Relaxed point defects in Ca2Si (Pnma)

Each is one defect in a periodic cell, named by the atoms that it adds and removes. Nearby atoms may have rearranged, and its site needn't be the most stable one. Unless it was free, the lattice is the bulk crystal's, which may come from another functional.

One Si vacancy (Ca32Si15, charge -2), loosely relaxed in r2SCAN:
47
Lattice="-7.6189 0 9.007 -7.6189 0 -9.007 -7.6189 -9.6303 0" pbc="T T T"
Ca -10.331 -3.62 -8.365
Ca -7.845 -1.345 -7.369
Ca -11.526 -5.856 -6.009
Si -17.022 -8.402 -5.49
Si -9.47 -3.549 -5.487
Ca -13.832 -8.428 -5.38
Ca -8.692 -1.149 -3.857
Ca -16.294 -6.063 -3.815
Ca -8.839 -5.992 -3.825
Si -5.68 -1.204 -3.572
Si -13.302 -6.001 -3.504
Ca -18.907 -8.408 -2.923
Ca -11.309 -8.431 -2.891
Ca -11.295 -3.45 -2.885
Ca -15.05 -8.401 -1.581
Ca -15.062 -3.607 -1.571
Ca -7.452 -3.615 -1.604
Si -17.222 -6.038 -0.956
Si -9.531 -1.19 -0.999
Si -9.461 -6.032 -0.906
Si -1.913 -1.223 -0.937
Ca -12.51 -6.002 -0.662
Ca -4.948 -1.215 -0.689
Ca -12.64 -1.035 -0.602
Ca -10.264 -3.573 0.629
Ca -17.995 -8.433 0.663
Ca -10.207 -8.443 0.679
Si -13.277 -8.41 0.948
Si -13.278 -3.574 0.926
Si -5.702 -3.595 0.948
Ca -15.373 -5.953 1.519
Ca -7.739 -1.223 1.536
Ca -7.843 -5.902 1.687
Ca -11.578 -6.074 2.893
Ca -4.007 -1.166 2.902
Ca -11.523 -1.378 2.963
Si -9.502 -3.707 3.531
Si -17.254 -8.434 3.586
Ca -14.189 -8.424 3.796
Ca -14.056 -3.624 3.822
Ca -6.467 -3.608 3.816
Ca -8.849 -1.249 5.166
Si -5.811 -1.166 5.439
Si -13.43 -6.044 5.456
Ca -11.27 -3.767 6.133
Ca -15.105 -8.448 7.292
Ca -12.713 -6.165 8.422

One Si vacancy (Ca32Si15, charge +1, atomic moments summing to 0.3 μB), loosely relaxed in r2SCAN:
47
Lattice="-7.6189 0 9.007 -7.6189 0 -9.007 -7.6189 -9.6303 0" pbc="T T T"
Ca -10.303 -3.634 -8.364
Ca -7.887 -1.335 -7.322
Ca -11.498 -5.885 -6.024
Si -17.008 -8.416 -5.498
Si -9.488 -3.552 -5.471
Ca -13.935 -8.436 -5.271
Ca -16.343 -6.044 -3.819
Ca -8.827 -5.994 -3.833
Ca -8.731 -1.171 -3.824
Si -13.322 -6.022 -3.569
Si -5.704 -1.215 -3.557
Ca -18.901 -8.418 -2.939
Ca -11.291 -8.444 -2.9
Ca -11.291 -3.495 -2.899
Ca -15.061 -8.426 -1.6
Ca -15.064 -3.576 -1.599
Ca -7.446 -3.642 -1.604
Si -17.195 -6.015 -0.956
Si -9.571 -1.188 -0.958
Si -9.503 -6.013 -0.921
Si -1.896 -1.189 -0.923
Ca -12.571 -5.998 -0.687
Ca -4.959 -1.227 -0.68
Ca -12.642 -1.044 -0.655
Ca -10.291 -3.582 0.644
Ca -17.893 -8.42 0.651
Ca -10.228 -8.419 0.668
Si -13.296 -8.427 0.934
Si -5.691 -3.686 0.919
Si -13.306 -3.55 0.933
Ca -15.387 -5.982 1.567
Ca -7.762 -1.237 1.566
Ca -7.897 -5.891 1.691
Ca -11.577 -6.043 2.921
Ca -3.959 -1.158 2.917
Ca -11.503 -1.344 2.985
Si -9.474 -3.654 3.545
Si -17.199 -8.427 3.558
Ca -14.14 -8.42 3.799
Ca -14.06 -3.614 3.836
Ca -6.425 -3.601 3.838
Ca -8.812 -1.23 5.176
Si -13.41 -6.043 5.439
Si -5.779 -1.186 5.434
Ca -11.29 -3.724 6.106
Ca -15.099 -8.42 7.266
Ca -12.65 -6.176 8.353

One interstitial Si atom (Ca32Si17, charge +4), relaxed in r2SCAN:
49
Lattice="-7.6189 0 9.007 -7.6189 0 -9.007 -7.6189 -9.6303 0" pbc="T T T"
Ca -10.406 -3.666 -8.345
Ca -7.904 -1.283 -7.378
Ca -11.49 -6.308 -6.295
Si -17.176 -8.414 -5.457
Si -9.545 -3.577 -5.476
Ca -14.196 -8.413 -5.148
Ca -16.592 -6.018 -3.757
Ca -8.843 -5.939 -3.821
Ca -8.968 -1.194 -3.782
Si -5.877 -1.125 -3.481
Si -13.506 -6.105 -3.443
Ca -19.021 -8.431 -3.056
Ca -11.368 -8.426 -2.857
Ca -11.401 -3.728 -2.937
Ca -15.024 -8.427 -1.776
Ca -15.057 -3.572 -1.673
Ca -7.459 -3.643 -1.667
Si -9.601 -5.966 -0.918
Si -1.975 -1.25 -0.937
Ca -12.863 -1.2 -0.766
Si -9.891 -0.772 -0.751
Si -17.503 -6.46 -0.667
Ca -12.67 -6.039 -0.606
Ca -5.049 -1.189 -0.625
Si -18.823 -8.438 -0.109
Ca -10.328 -8.427 0.69
Ca -10.408 -3.549 0.663
Si -5.763 -3.667 0.897
Si -13.394 -3.57 0.902
Si -20.921 -8.444 0.999
Si -13.382 -8.446 0.974
Ca -16.307 -8.476 1.161
Ca -7.907 -5.937 1.639
Ca -15.334 -5.61 1.834
Ca -7.666 -1.659 1.858
Ca -11.54 -0.927 2.753
Ca -11.625 -5.977 2.903
Ca -4 -1.233 2.898
Si -9.513 -3.644 3.522
Ca -14.019 -3.426 3.849
Si -17.103 -8.422 3.858
Ca -14.079 -8.414 3.875
Ca -6.344 -3.818 3.854
Ca -8.822 -1.291 5.182
Si -13.411 -5.921 5.378
Si -5.787 -1.309 5.366
Ca -11.42 -3.473 6.039
Ca -15.325 -8.417 7.266
Ca -12.852 -6.025 8.242

One interstitial Si atom (Ca32Si17, charge -2), relaxed in r2SCAN:
49
Lattice="-7.6189 0 9.007 -7.6189 0 -9.007 -7.6189 -9.6303 0" pbc="T T T"
Ca -7.733 -1.075 -7.396
Ca -11.506 -5.922 -5.952
Si -17.143 -8.412 -5.516
Ca -14.029 -8.373 -5.164
Si -9.295 -3.621 -5.231
Ca -16.501 -6.031 -3.853
Ca -8.765 -6.136 -3.849
Ca -8.796 -1.105 -3.849
Si -13.485 -5.97 -3.565
Si -5.76 -1.167 -3.53
Ca -11.396 -3.616 -2.998
Ca -11.332 -8.487 -2.83
Ca -18.957 -8.384 -2.822
Ca -7.73 -3.609 -2.04
Ca -15.069 -3.625 -1.734
Ca -15.118 -8.433 -1.609
Si -9.729 -6.178 -1.044
Si -17.177 -6.022 -0.988
Si -1.92 -1.207 -0.978
Si -9.73 -1.052 -1.036
Ca -12.657 -6.007 -0.703
Ca -12.659 -1.241 -0.695
Ca -5.078 -5.781 -0.513
Ca -5.094 -1.461 -0.515
Ca -10.421 -8.532 0.619
Ca -18.033 -8.331 0.627
Ca -10.012 -3.618 0.632
Si -6.961 -3.626 0.617
Ca -17.383 -3.619 0.75
Si -13.38 -8.465 0.913
Si -20.992 -8.416 0.921
Si -13.373 -3.633 0.902
Ca -7.952 -6.266 1.524
Si -4.802 -3.618 1.493
Ca -7.948 -0.979 1.533
Ca -15.35 -6.166 1.612
Ca -11.612 -6.018 2.869
Ca -11.605 -1.202 2.877
Ca -3.885 -1.305 3.02
Si -17.135 -8.452 3.502
Si -9.766 -3.602 3.64
Ca -6.719 -3.621 3.638
Ca -14.014 -8.485 3.844
Ca -13.932 -3.606 3.805
Ca -8.859 -1.204 5.163
Si -5.836 -1.26 5.434
Si -13.358 -6.06 5.467
Ca -11.266 -3.608 6.22
Ca -15.116 -8.434 7.403

One interstitial Si atom (Ca32Si17, charge +3, atomic moments summing to 0.3 μB), relaxed in r2SCAN:
49
Lattice="-7.6189 0 9.007 -7.6189 0 -9.007 -7.6189 -9.6303 0" pbc="T T T"
Ca -10.404 -3.666 -8.338
Ca -7.888 -1.264 -7.397
Ca -11.488 -6.338 -6.345
Si -17.177 -8.416 -5.466
Si -9.533 -3.579 -5.47
Ca -14.212 -8.41 -5.133
Ca -16.586 -6.023 -3.76
Ca -8.839 -5.946 -3.814
Ca -8.963 -1.191 -3.783
Si -5.888 -1.123 -3.465
Si -13.519 -6.104 -3.428
Ca -19.013 -8.439 -3.046
Ca -11.407 -3.747 -2.947
Ca -11.36 -8.422 -2.843
Ca -15.03 -8.427 -1.765
Ca -15.059 -3.564 -1.673
Ca -7.465 -3.645 -1.659
Si -9.622 -5.957 -0.919
Si -1.994 -1.25 -0.935
Ca -12.822 -1.188 -0.78
Si -9.842 -0.803 -0.717
Si -17.47 -6.43 -0.648
Ca -12.675 -6.032 -0.602
Ca -5.052 -1.198 -0.619
Si -18.827 -8.434 -0.116
Ca -10.344 -8.426 0.689
Ca -10.413 -3.553 0.677
Si -5.76 -3.684 0.896
Si -13.393 -3.554 0.901
Si -20.961 -8.437 0.993
Si -13.382 -8.446 0.98
Ca -16.316 -8.464 1.146
Ca -7.897 -5.957 1.618
Ca -15.326 -5.608 1.839
Ca -7.683 -1.659 1.841
Ca -11.528 -0.893 2.703
Ca -11.619 -5.988 2.911
Ca -4.002 -1.231 2.906
Si -9.519 -3.643 3.533
Si -17.116 -8.419 3.849
Ca -14.09 -8.426 3.874
Ca -6.362 -3.824 3.854
Ca -14.019 -3.416 3.851
Ca -8.827 -1.282 5.184
Si -13.417 -5.926 5.365
Si -5.796 -1.314 5.361
Ca -11.419 -3.464 6.033
Ca -15.307 -8.423 7.32
Ca -12.82 -6.037 8.223

One interstitial Ca atom (Ca33Si16, charge +2), relaxed in r2SCAN:
49
Lattice="-7.6189 0 9.007 -7.6189 0 -9.007 -7.6189 -9.6303 0" pbc="T T T"
Ca -10.312 -3.639 -8.428
Ca -7.826 -1.211 -7.519
Ca -11.561 -6.082 -6.148
Si -17.104 -8.38 -5.585
Si -9.489 -3.671 -5.599
Ca -14.049 -8.477 -5.228
Ca -16.342 -6.041 -3.969
Ca -8.716 -6.012 -3.964
Ca -9.062 -1.22 -3.912
Si -12.976 -1.224 -3.793
Si -13.393 -5.999 -3.609
Si -6.038 -1.226 -3.568
Ca -18.875 -8.343 -2.985
Ca -11.261 -3.728 -2.988
Ca -11.278 -7.973 -2.802
Ca -15.111 -8.476 -1.704
Ca -15.15 -3.746 -1.666
Ca -7.497 -3.576 -1.696
Si -17.204 -6.036 -1.058
Si -9.596 -6.006 -1.053
Si -1.944 -1.197 -1.144
Ca -12.655 -1.217 -0.924
Si -9.605 -1.204 -0.937
Ca -5.036 -1.211 -0.769
Ca -12.688 -5.957 -0.669
Ca -17.803 -8.412 0.61
Ca -10.31 -8.412 0.589
Ca -10.206 -3.641 0.605
Si -13.333 -8.425 0.824
Si -5.714 -3.65 0.817
Si -20.935 -8.502 0.854
Si -13.323 -3.567 0.857
Ca -7.776 -6.108 1.503
Ca -15.401 -5.942 1.511
Ca -7.793 -1.226 1.533
Ca -11.767 -1.211 2.241
Ca -3.936 -1.211 2.685
Ca -11.568 -5.982 2.857
Si -17.157 -8.553 3.622
Si -9.537 -3.482 3.61
Ca -13.968 -8.411 3.684
Ca -6.343 -3.652 3.681
Ca -14.047 -3.581 3.776
Ca -10.886 -1.208 5.139
Ca -8.133 -1.213 5.161
Si -13.386 -6.079 5.396
Ca -11.288 -4.079 6.192
Ca -15.148 -8.303 7.346
Ca -12.67 -6.101 8.338

Si in place of one Ca atom (Ca31Si17, charge -2), relaxed in r2SCAN:
48
Lattice="-7.6189 0 9.007 -7.6189 0 -9.007 -7.6189 -9.6303 0" pbc="T T T"
Ca -10.224 -3.697 -8.312
Si -13.724 -8.441 -7.94
Ca -7.759 -1.237 -7.459
Ca -11.584 -6.302 -6.182
Si -17.216 -8.417 -5.37
Si -9.531 -3.638 -5.43
Ca -14.229 -8.428 -5.106
Ca -8.753 -1.267 -3.865
Ca -8.826 -5.996 -3.797
Ca -16.391 -5.948 -3.839
Si -13.351 -6.015 -3.564
Si -5.734 -1.236 -3.567
Ca -18.832 -8.433 -2.909
Ca -11.294 -8.438 -2.857
Ca -11.346 -3.59 -2.866
Ca -15.015 -8.417 -1.586
Ca -7.342 -3.733 -1.62
Ca -14.96 -3.497 -1.586
Si -17.083 -6.122 -0.965
Si -9.463 -1.069 -1.018
Si -9.618 -5.975 -0.901
Si -2.005 -1.265 -0.927
Ca -12.645 -5.971 -0.597
Ca -5.053 -1.256 -0.599
Ca -12.407 -0.887 -0.587
Si -17.706 -8.412 -0.086
Ca -10.176 -8.436 0.719
Ca -10.156 -3.513 0.673
Si -5.595 -3.788 0.872
Si -13.162 -3.444 0.885
Si -13.23 -8.437 1.013
Ca -15.69 -6.563 1.583
Ca -7.77 -6.007 1.562
Ca -8.097 -0.638 1.556
Ca -11.607 -0.972 2.839
Ca -11.555 -5.999 2.902
Ca -3.95 -1.201 2.926
Si -9.52 -3.594 3.562
Ca -14.073 -3.677 3.711
Ca -6.443 -3.566 3.72
Si -17.037 -8.429 3.753
Ca -13.976 -8.419 3.967
Ca -8.813 -1.246 5.208
Si -13.357 -5.983 5.52
Si -5.746 -1.245 5.527
Ca -11.343 -3.617 6.127
Ca -15.179 -8.437 7.411
Ca -12.428 -6.337 8.413

Si in place of one Ca atom (Ca31Si17, charge -4), loosely relaxed in r2SCAN:
48
Lattice="-7.6189 0 9.007 -7.6189 0 -9.007 -7.6189 -9.6303 0" pbc="T T T"
Ca -10.165 -3.529 -8.362
Ca -7.662 -1.073 -7.452
Ca -11.641 -6.02 -6.1
Si -16.997 -8.436 -5.514
Si -9.501 -3.702 -5.478
Ca -13.965 -8.431 -4.924
Ca -16.203 -5.892 -3.935
Ca -8.588 -1.343 -3.925
Ca -8.873 -6.11 -3.774
Si -13.234 -5.878 -3.602
Si -5.623 -1.385 -3.617
Ca -18.895 -8.423 -3.165
Ca -11.243 -8.428 -2.755
Ca -11.221 -3.572 -2.841
Ca -7.304 -3.935 -1.622
Ca -14.921 -3.269 -1.612
Ca -15.704 -8.433 -1.31
Si -16.846 -5.601 -1.219
Si -9.265 -1.614 -1.203
Si -9.657 -6.155 -0.889
Si -2.044 -1.081 -0.884
Ca -5.314 -1.247 -0.657
Ca -12.979 -5.99 -0.642
Ca -12.041 -0.912 -0.56
Ca -19.639 -6.308 -0.539
Ca -10.17 -3.716 0.62
Ca -10.458 -8.434 0.714
Si -5.535 -3.826 0.876
Si -13.151 -3.392 0.875
Si -13.521 -8.442 0.982
Si -20.85 -8.435 1.173
Si -18.367 -8.42 1.225
Ca -16.044 -6.457 1.513
Ca -7.667 -6.141 1.543
Ca -8.397 -0.814 1.53
Ca -11.541 -5.987 2.899
Ca -11.644 -1.233 2.878
Ca -3.929 -1.248 2.918
Si -9.472 -3.559 3.493
Si -17.308 -8.446 3.586
Ca -14.099 -3.781 3.677
Ca -6.453 -3.479 3.7
Ca -14.245 -8.425 3.878
Ca -8.908 -1.149 5.216
Si -13.315 -6.082 5.528
Si -5.716 -1.146 5.525
Ca -11.225 -3.679 6.165
Ca -15.021 -8.443 7.47

Si in place of one Ca atom (Ca31Si17, charge +1, atomic moments summing to 0.3 μB), relaxed in r2SCAN:
48
Lattice="-7.6189 0 9.007 -7.6189 0 -9.007 -7.6189 -9.6303 0" pbc="T T T"
Ca -10.243 -3.653 -8.306
Ca -7.754 -1.264 -7.372
Ca -11.559 -6.137 -6.22
Si -17.086 -8.423 -5.441
Si -9.519 -3.619 -5.404
Ca -14.097 -8.43 -5.105
Ca -8.811 -6.106 -3.875
Ca -8.823 -1.206 -3.757
Ca -16.442 -6.024 -3.745
Si -5.766 -1.23 -3.555
Si -13.387 -6.022 -3.543
Ca -11.363 -3.697 -2.953
Ca -11.282 -8.444 -2.929
Ca -18.869 -8.436 -2.8
Ca -7.377 -3.725 -1.65
Ca -14.978 -3.491 -1.642
Ca -15.13 -8.435 -1.465
Si -9.516 -6.001 -0.908
Si -1.902 -1.233 -0.932
Si -9.685 -0.854 -0.777
Si -17.309 -6.376 -0.73
Ca -12.594 -1.175 -0.656
Ca -12.58 -6.033 -0.641
Ca -4.978 -1.206 -0.646
Si -18.07 -8.436 0.589
Ca -10.262 -8.437 0.678
Ca -10.233 -3.587 0.69
Si -13.297 -3.609 0.915
Si -5.687 -3.634 0.914
Si -20.645 -8.437 1.011
Si -13.244 -8.442 0.993
Ca -15.484 -6.275 1.609
Ca -7.865 -0.965 1.583
Ca -7.777 -5.973 1.655
Ca -11.58 -1.11 2.787
Ca -11.57 -6.023 2.916
Ca -3.965 -1.208 2.92
Si -17.13 -8.441 3.227
Si -9.514 -3.621 3.585
Ca -14.099 -3.656 3.783
Ca -6.47 -3.592 3.787
Ca -14.028 -8.429 3.901
Ca -8.811 -1.139 5.138
Si -13.363 -6.019 5.489
Si -5.747 -1.229 5.486
Ca -11.367 -3.537 6.038
Ca -15.084 -8.431 7.414
Ca -12.598 -6.052 8.353

Si in place of one Ca atom (Ca31Si17, charge -3, atomic moments summing to 0.3 μB), loosely relaxed in r2SCAN:
48
Lattice="-7.6189 0 9.007 -7.6189 0 -9.007 -7.6189 -9.6303 0" pbc="T T T"
Ca -10.173 -3.521 -8.366
Ca -7.67 -1.097 -7.449
Ca -11.64 -5.981 -6.104
Si -17.002 -8.432 -5.523
Si -9.501 -3.693 -5.48
Ca -13.97 -8.434 -4.954
Ca -16.218 -5.9 -3.934
Ca -8.595 -1.332 -3.923
Ca -8.872 -6.106 -3.79
Si -13.241 -5.901 -3.608
Si -5.623 -1.373 -3.618
Ca -18.874 -8.434 -3.174
Ca -11.256 -8.426 -2.754
Ca -11.213 -3.573 -2.841
Ca -7.312 -3.924 -1.628
Ca -14.934 -3.285 -1.606
Ca -15.65 -8.43 -1.328
Si -16.872 -5.623 -1.209
Si -9.279 -1.587 -1.204
Si -9.641 -6.153 -0.899
Si -2.023 -1.072 -0.889
Ca -5.308 -1.25 -0.653
Ca -12.961 -5.987 -0.641
Ca -19.66 -6.286 -0.534
Ca -12.062 -0.944 -0.548
Ca -10.169 -3.714 0.618
Ca -10.46 -8.428 0.707
Si -5.545 -3.82 0.881
Si -13.155 -3.415 0.886
Si -13.516 -8.444 0.984
Si -20.844 -8.438 1.162
Si -18.37 -8.423 1.268
Ca -16.021 -6.437 1.521
Ca -8.377 -0.824 1.526
Ca -7.674 -6.122 1.564
Ca -11.552 -5.983 2.895
Ca -11.641 -1.27 2.879
Ca -3.94 -1.24 2.914
Si -9.471 -3.555 3.495
Si -17.32 -8.443 3.551
Ca -14.102 -3.782 3.692
Ca -6.458 -3.474 3.711
Ca -14.229 -8.433 3.881
Ca -8.897 -1.149 5.218
Si -13.313 -6.094 5.532
Si -5.71 -1.15 5.541
Ca -11.224 -3.676 6.162
Ca -15.021 -8.44 7.469

Ca in place of one Si atom (Ca33Si15, charge +2, atomic moments summing to 0.5 μB), loosely relaxed in r2SCAN:
48
Lattice="-7.6189 0 9.007 -7.6189 0 -9.007 -7.6189 -9.6303 0" pbc="T T T"
Ca -10.32 -3.665 -8.397
Ca -14.655 -8.421 -8.01
Ca -7.868 -1.742 -7.223
Ca -11.599 -5.873 -6.044
Si -16.76 -8.42 -5.609
Si -9.501 -3.565 -5.469
Ca -13.769 -8.431 -4.96
Ca -16.27 -6.075 -3.844
Ca -8.857 -5.931 -3.837
Ca -8.654 -1.143 -3.844
Si -13.253 -5.912 -3.459
Si -5.633 -1.323 -3.466
Ca -11.284 -3.395 -2.963
Ca -18.893 -8.421 -2.93
Ca -11.168 -8.442 -2.821
Ca -15.03 -3.73 -1.577
Ca -7.42 -3.479 -1.576
Ca -15.106 -8.411 -1.468
Si -17.274 -6.056 -0.992
Si -9.647 -1.143 -0.993
Si -9.216 -6.099 -0.826
Si -1.637 -1.117 -0.837
Ca -12.411 -6.022 -0.675
Ca -12.757 -1.191 -0.71
Ca -4.814 -1.2 -0.675
Ca -10.3 -3.56 0.606
Ca -18.076 -8.42 0.693
Ca -10.263 -8.427 0.675
Si -13.221 -8.426 0.894
Si -13.264 -3.711 0.964
Si -5.66 -3.517 0.964
Ca -15.395 -6.034 1.545
Ca -7.771 -1.186 1.538
Ca -7.862 -5.488 1.804
Ca -11.542 -6.045 2.855
Ca -3.925 -1.169 2.851
Ca -11.592 -1.359 2.961
Si -9.494 -3.644 3.542
Si -17.19 -8.423 3.585
Ca -14.112 -8.422 3.657
Ca -14.008 -3.704 3.886
Ca -6.385 -3.512 3.884
Ca -8.849 -1.294 5.169
Si -13.366 -6.119 5.351
Si -5.745 -1.11 5.353
Ca -11.271 -3.816 6.05
Ca -15.054 -8.428 6.797
Ca -12.773 -6.021 8.293

Ca in place of one Si atom (Ca33Si15, charge +3, atomic moments summing to 0.3 μB), relaxed in r2SCAN:
48
Lattice="-7.6189 0 9.007 -7.6189 0 -9.007 -7.6189 -9.6303 0" pbc="T T T"
Ca -10.297 -3.656 -8.407
Ca -14.964 -8.427 -8.131
Ca -7.86 -1.742 -7.18
Ca -11.554 -5.858 -6.048
Si -16.791 -8.413 -5.61
Si -9.507 -3.559 -5.456
Ca -13.781 -8.447 -5.016
Ca -16.263 -6.059 -3.822
Ca -8.899 -5.923 -3.817
Ca -8.658 -1.156 -3.824
Si -13.251 -5.936 -3.519
Si -5.643 -1.316 -3.484
Ca -18.868 -8.426 -2.972
Ca -11.296 -3.364 -2.94
Ca -11.197 -8.451 -2.824
Ca -15.036 -3.661 -1.568
Ca -7.427 -3.542 -1.562
Ca -15.097 -8.432 -1.521
Si -17.261 -6.054 -0.991
Si -9.668 -1.148 -0.984
Si -9.246 -6.128 -0.789
Si -1.625 -1.063 -0.793
Ca -12.478 -6.017 -0.701
Ca -4.852 -1.227 -0.677
Ca -12.77 -1.149 -0.667
Ca -10.329 -3.564 0.6
Ca -17.941 -8.413 0.713
Ca -10.417 -8.417 0.695
Si -13.314 -8.441 0.864
Si -13.277 -3.693 0.967
Si -5.638 -3.577 0.965
Ca -15.383 -6.015 1.542
Ca -7.773 -1.223 1.539
Ca -7.879 -5.471 1.829
Ca -11.546 -6.006 2.866
Ca -3.908 -1.193 2.873
Ca -11.559 -1.375 2.983
Si -9.485 -3.641 3.549
Si -17.189 -8.424 3.606
Ca -14.109 -8.426 3.638
Ca -14.019 -3.711 3.897
Ca -6.366 -3.508 3.895
Ca -8.862 -1.292 5.185
Si -13.377 -6.12 5.361
Si -5.749 -1.107 5.384
Ca -11.286 -3.822 6.051
Ca -15.084 -8.41 6.718
Ca -12.736 -6.034 8.287

Ca in place of one Si atom (Ca33Si15, charge +1, atomic moments summing to 0.3 μB), loosely relaxed in r2SCAN:
48
Lattice="-7.6189 0 9.007 -7.6189 0 -9.007 -7.6189 -9.6303 0" pbc="T T T"
Ca -10.322 -3.682 -8.396
Ca -14.458 -8.408 -7.936
Ca -7.874 -1.726 -7.257
Ca -11.602 -5.914 -6.02
Si -16.76 -8.419 -5.617
Si -9.502 -3.567 -5.473
Ca -13.8 -8.445 -4.896
Ca -16.295 -6.079 -3.851
Ca -8.819 -5.94 -3.849
Ca -8.674 -1.142 -3.849
Si -13.275 -5.903 -3.451
Si -5.649 -1.337 -3.444
Ca -11.282 -3.413 -2.954
Ca -18.923 -8.428 -2.883
Ca -11.142 -8.447 -2.82
Ca -15.034 -3.74 -1.576
Ca -7.429 -3.465 -1.572
Ca -15.125 -8.421 -1.438
Si -17.26 -6.066 -0.989
Si -9.639 -1.141 -0.992
Si -9.27 -6.06 -0.858
Si -1.683 -1.149 -0.874
Ca -12.426 -6.039 -0.679
Ca -12.775 -1.173 -0.724
Ca -4.818 -1.198 -0.667
Ca -10.336 -3.537 0.608
Ca -18.166 -8.421 0.691
Ca -10.201 -8.427 0.658
Si -13.194 -8.433 0.907
Si -13.287 -3.731 0.943
Si -5.663 -3.526 0.951
Ca -7.779 -1.186 1.547
Ca -15.399 -6.042 1.557
Ca -7.886 -5.497 1.768
Ca -11.552 -6.05 2.838
Ca -3.929 -1.166 2.842
Ca -11.607 -1.293 2.977
Si -9.5 -3.631 3.527
Si -17.155 -8.423 3.592
Ca -14.095 -8.424 3.673
Ca -14.002 -3.68 3.865
Ca -6.383 -3.536 3.857
Ca -8.814 -1.281 5.159
Si -13.352 -6.095 5.32
Si -5.736 -1.141 5.331
Ca -11.262 -3.776 6.054
Ca -15.013 -8.418 6.856
Ca -12.763 -6.028 8.259

One Si vacancy (Ca64Si31, charge +3, atomic moments summing to 0.2 μB), relaxed in r2SCAN:
95
Lattice="7.6189 -9.6303 9.007 -7.6189 -9.6303 9.007 7.6189 -9.6303 -9.007" pbc="T T T"
Ca 7.279 -11.02 -7.312
Si 5.73 -13.218 -5.481
Si 5.879 -8.419 -5.547
Ca 8.793 -13.254 -5.168
Ca 6.471 -10.809 -3.841
Ca 3.948 -8.417 -2.956
Ca 3.966 -13.214 -2.925
Ca 7.766 -13.221 -1.622
Si 5.654 -15.653 -0.961
Si 5.679 -10.821 -0.97
Ca 2.641 -15.641 -0.705
Ca 10.252 -15.645 -0.68
Ca 2.631 -10.836 -0.695
Ca 2.628 -5.999 -0.692
Ca 4.98 -13.217 0.635
Ca 5.313 -18.05 0.658
Ca 12.556 -18.05 0.653
Ca 4.974 -8.418 0.655
Si 9.474 -18.051 0.925
Si 1.938 -13.295 0.942
Si 9.526 -13.226 0.923
Si 1.937 -8.419 0.922
Si 1.942 -3.539 0.948
Ca 7.505 -20.565 1.592
Ca 7.507 -15.534 1.589
Ca -0.168 -10.83 1.587
Ca 7.466 -10.824 1.577
Ca -0.17 -6.008 1.589
Ca -0.337 -15.452 1.694
Ca 11.242 -20.45 2.893
Ca 11.239 -15.647 2.89
Ca 3.667 -10.815 2.894
Ca 3.667 -6.021 2.899
Ca 3.779 -20.636 2.97
Ca 3.78 -15.471 2.967
Si 5.771 -22.875 3.545
Si -1.883 -13.253 3.527
Si 5.768 -13.227 3.541
Si -1.862 -8.42 3.542
Si 5.586 -18.051 3.556
Si 5.745 -8.419 3.572
Ca 8.81 -22.892 3.839
Ca 1.289 -18.052 3.826
Ca 8.685 -18.049 3.793
Ca 1.182 -13.217 3.834
Ca 8.808 -13.209 3.84
Ca 1.173 -8.417 3.793
Ca -1.172 -10.84 5.148
Ca 6.425 -10.848 5.144
Ca 6.457 -20.469 5.194
Ca -1.141 -15.663 5.164
Ca 6.454 -15.631 5.195
Ca -1.177 -6 5.15
Si 1.897 -20.467 5.413
Si 9.488 -20.437 5.412
Si 9.486 -15.663 5.413
Si 1.902 -15.635 5.409
Si 1.878 -10.821 5.44
Si 1.875 -6.018 5.445
Ca -3.613 -8.421 6.049
Ca 3.962 -22.871 6.1
Ca 3.958 -18.052 6.135
Ca -3.65 -13.256 6.078
Ca 3.961 -13.229 6.099
Ca 3.935 -8.42 6.068
Ca 0.205 -8.418 7.308
Ca 7.757 -22.891 7.413
Ca 0.143 -18.052 7.399
Ca 7.778 -18.048 7.42
Ca 0.148 -13.248 7.381
Ca 7.755 -13.205 7.414
Si -1.941 -15.647 8.033
Si -1.961 -10.816 8.044
Si 5.714 -25.289 8.077
Si 5.687 -20.46 8.058
Si 5.686 -15.639 8.06
Si 5.71 -10.811 8.077
Ca 2.63 -20.45 8.315
Ca 2.628 -15.651 8.313
Ca -4.973 -10.83 8.3
Ca 2.628 -10.824 8.324
Ca 4.913 -22.831 9.649
Ca -2.631 -13.253 9.644
Ca 4.908 -13.269 9.65
Ca 4.981 -18.05 9.663
Si 1.93 -18.051 9.928
Si 1.903 -13.244 9.927
Ca -0.152 -15.647 10.583
Ca 3.657 -20.428 11.895
Ca 3.655 -15.676 11.892
Ca 1.168 -18.051 12.807
Ca -1.187 -15.624 14.153
Si 1.868 -20.431 14.47
Si 1.873 -15.672 14.469
Ca 0.008 -18.054 16.227
